Relaxed structures from a DFT study of these cases:
- a Si dangling bond (backed by three Si, a model of the Pb1 centre) with added NH2 near the interface of SiO2 on Si(001)
- a Si dangling bond (backed by three Si, a model of the Pb1 centre) near the interface of SiO2 on Si(001)

They can include metastable forms and reference structures, such as a clean host or a free molecule. Learned potentials proposed many of the starting structures, and made any amorphous part.

A periodic cell (H7NO86Si166), relaxed in r2SCAN:
260
Lattice="12.1738 0 0 0 12.1738 0 -0.3008 0.1299 29.8115" pbc="T T T"
O 0.938 8.329 0.03
O 5.968 6.094 0.115
O 3.828 1.388 0.234
Si 9.359 11.265 0.151
Si 2.442 8.947 0.398
O 10.435 10.109 0.501
Si 2.273 0.93 0.557
Si 4.48 5.569 0.648
Si 5.3 1.934 0.731
Si 11.914 3.92 0.742
Si 7.454 6.641 0.69
Si 11.702 7.686 0.659
Si 7.089 10.61 0.689
Si 9.565 3.296 0.902
O 9.914 0.329 1.028
Si 2.334 10.985 1.682
Si 3.513 7.356 1.831
Si 10.908 9.449 1.948
Si 6.129 0.118 1.997
Si 1.123 2.446 1.961
Si 8.414 4.98 2.041
Si 12.094 5.876 1.999
Si 7.199 8.615 1.959
Si 4.822 3.757 2.084
Si 9.679 1.413 2.235
Si 0.525 10.429 3.176
Si 4.172 11.574 3.169
Si 2.922 3.155 3.33
Si 1.761 6.655 3.269
Si 5.319 8.023 3.256
Si 6.646 4.302 3.424
Si 10.243 5.565 3.403
Si 9.04 9.117 3.351
Si 7.831 0.721 3.475
Si 11.593 1.802 3.469
Si 3.542 1.234 4.581
Si 1.127 8.562 4.558
Si 4.75 9.817 4.648
Si 10.877 3.694 4.714
Si 2.363 4.933 4.736
Si 5.99 6.195 4.657
Si 8.446 10.98 4.697
Si -0.043 12.122 4.736
Si 7.212 2.51 4.816
Si 9.65 7.36 4.773
Si 1.779 0.625 6.038
Si 5.333 1.849 6.036
Si 11.522 7.985 6.033
Si 2.929 9.168 5.992
Si 6.594 10.384 6.03
Si 9.069 3.094 6.106
Si 0.522 4.322 6.064
Si 4.2 5.542 6.055
Si 7.799 6.752 6.074
Si 10.268 11.571 6.067
Si 5.984 0.036 7.396
Si 9.67 1.243 7.417
Si 1.14 2.47 7.387
Si 4.774 3.69 7.398
Si 8.429 4.924 7.435
Si -0.074 6.151 7.408
Si 3.566 7.366 7.396
Si 7.204 8.574 7.427
Si 10.881 9.768 7.437
Si 2.356 10.979 7.399
Si 7.822 0.651 8.751
Si 11.493 1.871 8.763
Si 2.955 3.091 8.758
Si 6.598 4.286 8.775
Si 10.27 5.539 8.769
Si 1.752 6.739 8.766
Si 5.387 7.952 8.785
Si 9.042 9.158 8.789
Si 0.531 10.406 8.777
Si 4.17 11.586 8.765
Si -0.077 0.065 10.135
Si 3.559 1.258 10.11
Si 7.23 2.471 10.13
Si 10.894 3.707 10.125
Si 2.369 4.911 10.13
Si 1.122 8.561 10.113
Si 4.783 9.778 10.135
Si 8.432 11.009 10.118
Si 5.984 6.106 10.151
Si 9.636 7.32 10.156
Si 1.744 0.672 11.501
Si 5.389 1.856 11.463
Si 9.059 3.115 11.484
Si 0.565 4.289 11.491
Si 4.166 5.507 11.538
Si 7.812 6.69 11.527
Si 11.477 7.938 11.478
Si 2.946 9.149 11.463
Si 6.608 10.407 11.48
Si 10.256 11.637 11.474
Si 5.993 0.06 12.847
Si 9.676 1.308 12.839
Si -0.037 6.112 12.83
Si 7.184 8.559 12.808
Si 10.828 9.778 12.788
Si 2.329 10.971 12.789
Si 1.183 2.494 12.91
Si 4.804 3.648 12.866
Si 8.443 4.875 12.937
Si 3.528 7.358 12.875
Si 8.987 9.207 14.141
Si 0.496 10.334 14.111
Si 7.826 0.756 14.18
Si 11.493 1.911 14.23
Si 10.353 5.52 14.207
Si 5.37 7.989 14.187
Si 4.138 11.561 14.152
Si 3.048 3.02 14.304
Si 6.575 4.235 14.297
Si 1.733 6.706 14.272
Si -0.103 12.163 15.439
Si 5.974 6.172 15.511
Si 9.718 7.411 15.457
Si 8.366 11.075 15.459
Si 3.588 1.11 15.647
Si 2.502 4.898 15.621
Si 1.046 8.555 15.582
Si 4.771 9.791 15.574
Si 10.921 3.719 15.657
Si 7.149 2.402 15.767
Si 7.941 6.598 16.672
Si 10.277 11.449 16.745
Si 1.773 0.114 16.827
Si 2.826 9.363 16.844
Si 6.438 10.936 16.802
Si 8.887 3.562 16.909
Si 0.68 4.33 16.947
Si 11.245 8.473 16.912
Si 5.537 1.059 17.017
Si 4.302 5.579 17.037
O 8.291 5.073 17.157
O 10.729 9.969 17.283
O 2.319 10.833 17.349
O 0.393 5.792 17.607
H 4.793 4.357 17.743
H 10.032 0.164 17.913
O 7.842 7.632 17.931
O 1.26 0.78 18.222
O 1.04 3.368 18.222
O 3.061 8.432 18.189
O 6.883 10.168 18.2
O 9.23 3.108 18.448
O 11.341 7.852 18.422
Si 4.137 7.306 18.673
Si 7.022 8.682 18.836
Si 11.711 6.351 18.857
O 10.373 5.473 19.01
O 5.53 8.083 18.985
Si 1.585 2.106 19.069
Si 4.609 1.358 19.216
O 3.197 2.201 19.259
Si 9.671 4.152 19.617
O 4.332 12.03 19.811
O 3.71 6.714 20.15
O 5.625 2.145 20.209
O 0.433 6.328 20.181
O 7.826 8.814 20.228
O 0.791 1.983 20.475
O 10.764 3.417 20.514
O 8.403 4.641 20.462
H 2.139 11.002 20.583
O 6.066 5.717 20.809
O 8.006 1.479 21.093
H 2.41 7.952 21.125
O 8.71 11.149 21.133
Si 3.467 11.389 21.051
O 10.591 0.869 21.152
Si 11.536 2.195 21.201
Si 4.701 6.353 21.403
Si 6.554 2.033 21.527
Si 7.266 4.927 21.547
Si 8.124 9.7 21.548
Si 9.109 0.44 21.662
Si 0.546 6.914 21.678
O 4.22 10.097 21.67
O 1.732 8.002 21.806
O 6.727 3.519 22.145
O 11.327 7.622 22.072
O 3.347 0.341 22.212
O 5.068 7.699 22.207
O 3.999 5.241 22.338
O 6.73 9.819 22.348
O 9.212 9.035 22.519
O 5.864 1.069 22.643
O 0.775 5.628 22.635
Si 5.237 9.259 22.592
O 11.769 2.643 22.738
O 7.769 5.844 22.786
Si 4.337 1.129 23.211
O 3.895 2.677 23.165
O 9.969 4.58 23.21
Si 10.4 8.23 23.231
O 9.022 0.519 23.28
Si 3.874 4.221 23.589
Si 10.988 3.507 23.861
Si 8.953 5.654 23.875
O 9.734 7.043 24.12
Si 1.069 5.278 24.177
O 11.297 9.149 24.226
O 4.963 9.426 24.19
O 2.456 4.486 24.305
O 11.299 0.246 24.468
Si 9.844 0.932 24.6
O 4.246 0.45 24.686
O 5.045 4.489 24.684
O 10.073 2.523 24.753
O -0.096 4.303 24.752
O 1.112 6.651 25.009
O 1.695 11.991 24.97
O 4.808 7.031 25.106
O 8.394 5.107 25.281
Si 5.422 8.489 25.434
O 7.048 8.491 25.594
Si 0.219 12.161 25.615
Si 11.182 9.376 25.835
Si 3.086 12.274 25.762
O 9.08 0.449 25.916
Si 4.948 5.607 25.853
O 9.587 9.413 26.09
O -0.25 10.752 26.306
O 2.248 8.525 26.413
Si 1.111 7.371 26.451
O 0.319 1.319 26.576
O 11.861 8.131 26.638
Si 8.07 9.264 26.599
O 2.915 1.389 26.739
O 6.279 5.747 26.747
O 3.324 10.998 26.725
Si 7.748 5.077 26.755
O 3.681 5.251 26.768
O 7.46 10.757 26.776
O 4.79 8.939 26.865
O 7.454 3.556 27.202
Si 3.287 9.46 27.224
Si 8.278 12.093 27.192
Si 1.564 1.931 27.465
O 1.756 3.554 27.615
O 1.395 6.22 27.575
O 7.258 1.033 27.756
Si 2.48 5.013 27.811
O 8.72 5.888 27.77
O 8.139 8.483 28.014
Si 7.285 2.512 28.416
O 9.299 11.718 28.384
H 5.821 9.753 28.575
H 5.475 11.354 28.638
Si 8.717 7.17 28.799
O 2.92 9.325 28.789
O 1.284 1.221 28.895
H -0.156 4.296 29.147
N 5.686 10.538 29.196
O 5.896 2.601 29.261
O 3.157 5.169 29.277
O 10.242 7.446 29.337
O 8.565 2.787 29.358

A periodic cell (H7NO86Si166), relaxed in HSE06:
260
Lattice="12.1738 0 0 0 12.1738 0 -0.3008 0.1299 29.8115" pbc="T T T"
O 5.976 6.1 0.135
O 0.941 8.329 0.052
Si 9.366 11.271 0.164
O 3.836 1.375 0.266
Si 2.443 8.949 0.406
O 10.442 10.126 0.526
Si 2.281 0.926 0.577
Si 4.486 5.572 0.649
Si 5.309 1.925 0.745
Si 7.461 6.644 0.704
Si 11.703 7.689 0.671
Si 7.101 10.608 0.706
Si 11.915 3.917 0.769
Si 9.569 3.302 0.928
O 9.903 0.344 1.033
Si 2.338 10.981 1.698
Si 3.516 7.354 1.834
Si 6.133 0.111 2.012
Si 1.127 2.442 1.977
Si 12.096 5.879 2.013
Si 7.205 8.614 1.973
Si 10.912 9.45 1.962
Si 4.826 3.757 2.083
Si 8.418 4.986 2.059
Si 9.678 1.414 2.249
Si 0.532 10.424 3.188
Si 4.176 11.568 3.178
Si 2.928 3.155 3.334
Si 1.767 6.653 3.274
Si 5.32 8.02 3.26
Si 6.646 4.301 3.429
Si 10.248 5.566 3.415
Si 9.044 9.112 3.362
Si 7.834 0.716 3.486
Si 11.596 1.795 3.476
Si 3.546 1.231 4.58
Si 1.133 8.557 4.563
Si 10.881 3.69 4.714
Si 2.368 4.931 4.737
Si 5.991 6.193 4.658
Si 4.753 9.812 4.652
Si 8.45 10.975 4.703
Si -0.04 12.116 4.742
Si 7.213 2.509 4.818
Si 9.655 7.357 4.783
Si 1.783 0.622 6.035
Si 5.334 1.845 6.034
Si 11.528 7.982 6.035
Si 2.933 9.163 5.992
Si 6.596 10.378 6.03
Si 9.072 3.091 6.102
Si 0.525 4.318 6.061
Si 4.204 5.539 6.053
Si 7.8 6.748 6.073
Si 10.271 11.566 6.069
Si 5.986 0.032 7.39
Si 9.672 1.24 7.411
Si 1.143 2.466 7.379
Si 4.777 3.685 7.391
Si 8.432 4.919 7.429
Si -0.07 6.146 7.403
Si 3.569 7.361 7.392
Si 7.206 8.569 7.423
Si 10.884 9.764 7.434
Si 2.359 10.975 7.393
Si 7.824 0.647 8.74
Si 2.957 3.086 8.747
Si 11.495 1.869 8.752
Si 6.601 4.281 8.764
Si 10.273 5.534 8.758
Si 1.755 6.734 8.757
Si 5.39 7.946 8.777
Si 9.045 9.152 8.78
Si 0.534 10.403 8.768
Si 4.173 11.582 8.755
Si -0.075 0.063 10.121
Si 3.56 1.253 10.096
Si 7.232 2.467 10.116
Si 10.897 3.702 10.111
Si 2.372 4.905 10.116
Si 5.986 6.099 10.137
Si 9.637 7.313 10.142
Si 1.123 8.556 10.097
Si 4.785 9.774 10.12
Si 8.435 11.005 10.103
Si 5.391 1.852 11.445
Si 2.948 9.143 11.442
Si 1.744 0.668 11.482
Si 9.061 3.109 11.465
Si 0.567 4.282 11.473
Si 4.168 5.5 11.52
Si 7.815 6.682 11.509
Si 11.479 7.933 11.459
Si 6.61 10.404 11.46
Si 10.258 11.634 11.455
Si 5.996 0.056 12.824
Si 9.677 1.304 12.818
Si 4.803 3.642 12.845
Si -0.035 6.106 12.806
Si 3.529 7.352 12.849
Si 7.186 8.554 12.78
Si 10.831 9.774 12.763
Si 2.329 10.966 12.763
Si 1.184 2.489 12.891
Si 8.443 4.867 12.917
Si 8.988 9.205 14.107
Si 0.499 10.326 14.083
Si 4.139 11.558 14.118
Si 7.827 0.754 14.156
Si 11.493 1.904 14.206
Si 10.355 5.512 14.179
Si 1.735 6.699 14.242
Si 5.372 7.983 14.154
Si 3.048 3.016 14.282
Si 6.574 4.226 14.274
Si 9.717 7.407 15.416
Si 8.37 11.071 15.426
Si -0.102 12.153 15.409
Si 5.974 6.168 15.476
Si 1.051 8.547 15.55
Si 4.771 9.789 15.531
Si 3.589 1.101 15.615
Si 10.921 3.712 15.63
Si 2.5 4.896 15.594
Si 7.142 2.394 15.743
Si 7.941 6.598 16.632
Si 10.282 11.433 16.713
Si 1.777 0.099 16.792
Si 2.834 9.354 16.806
Si 6.437 10.93 16.757
Si 8.882 3.562 16.875
Si 0.682 4.317 16.92
Si 11.248 8.458 16.87
Si 5.531 1.042 16.989
Si 4.306 5.573 17
O 8.291 5.073 17.107
O 10.736 9.953 17.238
O 2.327 10.82 17.306
O 0.391 5.767 17.597
H 4.795 4.348 17.699
H 10.039 0.139 17.886
O 7.846 7.635 17.887
O 3.082 8.42 18.143
O 1.27 0.761 18.189
O 1.055 3.34 18.174
O 6.874 10.159 18.152
O 9.209 3.113 18.416
O 11.335 7.833 18.375
Si 4.151 7.297 18.639
Si 11.699 6.339 18.83
Si 7.028 8.681 18.795
O 5.544 8.067 18.95
Si 1.588 2.086 19.035
O 10.364 5.462 18.986
Si 4.603 1.327 19.2
O 3.198 2.18 19.235
Si 9.663 4.143 19.589
O 4.309 12.011 19.808
O 3.728 6.709 20.116
O 5.633 2.099 20.184
O 0.404 6.329 20.162
O 7.833 8.828 20.183
O 0.782 1.967 20.433
O 10.756 3.391 20.468
O 8.409 4.632 20.453
H 2.127 10.988 20.609
O 6.085 5.726 20.8
O 10.588 0.858 21.14
O 8.003 1.457 21.104
H 2.407 7.938 21.072
O 8.713 11.139 21.137
Si 3.459 11.38 21.061
Si 11.533 2.182 21.167
Si 4.709 6.348 21.376
Si 6.548 2.012 21.512
Si 7.269 4.913 21.533
Si 8.122 9.687 21.52
Si 0.539 6.934 21.647
Si 9.114 0.427 21.666
O 1.714 8.033 21.729
O 4.218 10.098 21.686
O 6.712 3.506 22.104
O 11.328 7.637 22.061
O 3.346 0.339 22.216
O 5.046 7.69 22.195
O 4.011 5.224 22.296
O 6.727 9.79 22.315
O 9.201 9.013 22.49
O 5.855 1.07 22.641
O 0.796 5.662 22.611
Si 5.236 9.244 22.587
O 11.77 2.644 22.697
O 7.766 5.804 22.79
Si 4.332 1.13 23.212
O 3.892 2.676 23.164
O 9.976 4.573 23.203
Si 10.388 8.225 23.215
O 9.044 0.509 23.283
Si 3.883 4.225 23.561
Si 11.005 3.502 23.833
Si 8.957 5.636 23.871
Si 1.082 5.293 24.146
O 9.725 7.033 24.094
O 11.272 9.143 24.218
O 4.986 9.408 24.186
O 2.47 4.507 24.271
O 11.315 0.247 24.48
Si 9.862 0.932 24.601
O 4.242 0.457 24.69
O 10.101 2.52 24.734
O -0.073 4.302 24.707
O 5.051 4.504 24.652
O 1.123 6.652 24.996
O 1.7 11.989 24.98
O 4.81 7.033 25.131
O 8.42 5.1 25.289
Si 5.427 8.489 25.447
O 7.048 8.5 25.621
Si 0.227 12.15 25.628
Si 4.955 5.595 25.843
Si 11.183 9.362 25.828
Si 3.089 12.273 25.768
O 9.1 0.462 25.923
O 9.595 9.394 26.106
O -0.246 10.735 26.296
Si 1.124 7.361 26.441
O 2.254 8.519 26.424
O 0.33 1.295 26.602
O 11.873 8.118 26.619
Si 8.079 9.267 26.616
O 6.289 5.725 26.727
O 3.321 10.995 26.726
O 2.921 1.38 26.752
Si 7.762 5.072 26.757
O 3.699 5.207 26.758
O 7.49 10.766 26.783
O 4.787 8.949 26.869
O 7.471 3.558 27.221
Si 3.284 9.461 27.23
Si 8.305 12.101 27.2
Si 1.573 1.92 27.482
O 1.765 3.542 27.63
O 1.416 6.203 27.552
O 7.289 1.041 27.766
Si 2.498 4.999 27.805
O 8.716 5.897 27.775
O 8.144 8.487 28.03
Si 7.3 2.515 28.433
O 9.314 11.721 28.397
H 5.83 9.74 28.603
H 5.493 11.344 28.65
Si 8.72 7.172 28.808
O 2.915 9.334 28.795
O 1.3 1.219 28.915
H -0.159 4.286 29.172
N 5.704 10.533 29.212
O 5.91 2.58 29.275
O 3.175 5.181 29.267
O 8.567 2.808 29.382
O 10.241 7.445 29.354
